Relaxed structures from a DFT study of these cases:
- the reaction [C5H7O2]* + MoO2Cl2 → Cl* + [C5H7O2]MoO2Cl* at a full inhibitor layer of acetylacetone (enol) (bound by Hacac + OH* → C5H7O2* + H2O; 0.7 per nm²) on methylated amorphous SiO2 (a model of SiOCH), with 2.8 Si-CH3 and 1.4 OH per nm²
- the reaction O-H* + MoO2Cl2 → O-MoO2Cl* + HCl at a full inhibitor layer of acetylacetone (enol) (bound by Hacac + OH* → C5H7O2* + H2O; 0.7 per nm²) on methylated amorphous SiO2 (a model of SiOCH), with 2.8 Si-CH3 and 1.4 OH per nm²
- MoO2Cl2 adsorbed on a full inhibitor layer of acetylacetone (enol) (bound by Hacac + OH* → C5H7O2* + H2O; 0.7 per nm²) on methylated amorphous SiO2 (a model of SiOCH), with 2.8 Si-CH3 and 1.4 OH per nm²

They can include metastable forms and reference structures, such as a clean host or a free molecule. Learned potentials proposed many of the starting structures, and made any amorphous part.

A slab (C9Cl2H26MoO59Si29), relaxed in r2SCAN+rVV10 with the first 34 atoms held:
126
Lattice="12.0481 0 0 -0.1842 12.0409 0 0 0 27.5" pbc="T T F"
H 6.495 8.504 6
H 1.397 2.37 6.221
H 5.891 4.253 6.189
H 11.44 11.547 6.235
O 0.269 11.591 6.618
O 0.771 2.226 6.933
O 8.161 3.645 7.092
H 10.633 4.226 7.212
Si 6.606 3.958 7.436
Si 6.571 8.685 7.449
Si 0.771 0.764 7.654
O 7.192 10.182 7.743
H 2.94 4.14 7.884
Si 9.444 3.98 8.027
O 5.941 2.668 8.148
O 7.549 7.546 8.092
O 5.076 8.57 8.086
O 2.237 0.405 8.21
O 6.488 5.182 8.481
O 9.145 0.083 8.704
O 11.695 0.874 8.784
O 9.067 5.368 8.81
O 3.884 10.753 8.875
O 9.703 2.679 8.951
Si 7.654 6.183 8.968
Si 7.948 10.878 9
Si 3.326 0.06 9.347
Si 10.2 1.178 9.301
Si 4.285 9.267 9.312
O 8.806 9.659 9.647
O 2.968 8.441 9.835
O 6.863 11.426 10.101
O 5.329 9.28 10.562
O 2.308 11.819 10.685
Si 2.982 4.301 9.338
O 3.005 5.897 9.495
O 4.479 1.156 9.658
Si 5.361 2.516 9.684
O 4.346 3.728 9.989
O 1.739 3.649 10.16
O 7.314 6.458 10.518
Si 2.831 7.035 10.597
O 10.319 1.066 10.886
O 6.474 2.627 10.89
Si 9.186 9.503 11.226
O 1.389 6.822 11.314
O 10.64 10.085 11.541
O 4.104 7.061 11.618
O 9.01 3.188 11.733
O 11.716 3.197 11.661
Si 1.282 3.334 11.691
O 9.023 7.981 11.723
Si 7.078 11.488 11.71
Si 10.393 2.306 11.92
Si 7.689 7.085 11.949
Si 4.972 8.411 11.925
Si 2.003 0.345 12.109
O 7.939 0.849 12.058
Si 7.6 2.418 12.062
O 8.127 10.342 12.106
O 2.041 1.972 12.171
O 0.29 11.942 12.274
O 6.408 7.941 12.506
O 1.665 4.606 12.657
O 5.834 11.337 12.735
Si 1.144 6.15 12.779
Si 11.47 10.692 12.785
O 4.038 9.291 12.914
O 8.032 5.964 13.038
O 0.394 9.458 13.2
O 2.695 11.645 13.255
O 10.354 1.711 13.376
O 11.691 6.167 13.407
O 7.29 2.717 13.638
O 1.922 7.208 13.762
H 9.288 3.862 13.909
Si 3.365 10.343 13.952
O 10.565 11.296 13.997
Si 1.156 8.556 14.307
H 6.915 9.014 14.423
Si 5.983 11.254 14.39
Si 8.519 5.822 14.587
Si 10.541 0.754 14.71
O 9.257 4.372 14.726
H 8.183 10.205 14.685
O 2.304 9.535 14.894
C 7.152 9.95 14.925
O 6.509 0.653 14.993
Si 7.59 1.861 15.046
Cl 3.535 2.772 15.005
Si 11.284 6.599 14.961
O 9.686 6.917 14.961
O 4.497 10.887 14.954
Cl 0.288 2.035 15.07
O 9.044 1.113 15.296
O 0.016 8.019 15.325
H 6.248 5.456 15.418
H 6.763 7.129 15.637
C 7.087 6.089 15.708
H 7.053 9.805 16.002
H 11.327 4.425 16.128
H 0.857 5.217 16.152
C 11.828 5.385 16.226
H 9.637 9.457 16.222
O 11.132 0.012 16.298
H 6.255 3.366 16.453
C 7.198 2.828 16.556
O 1.527 12.011 16.691
Mo 2.64 1.655 16.762
H 7.987 3.526 16.823
H 7.332 5.883 16.751
H 8.807 10.845 16.945
C 10.923 10.958 16.931
C 9.662 10.183 17.043
H 11.63 5.787 17.223
H 3.272 10.167 17.297
H 7.076 2.109 17.369
C 1.313 10.943 17.421
C 0.042 10.436 17.546
O 4.01 1.193 17.623
O 1.861 2.732 17.786
H 9.62 9.621 17.975
H -0.069 9.519 18.107
C 2.5 10.315 18.055
H 2.247 9.366 18.522
H 2.918 10.991 18.807
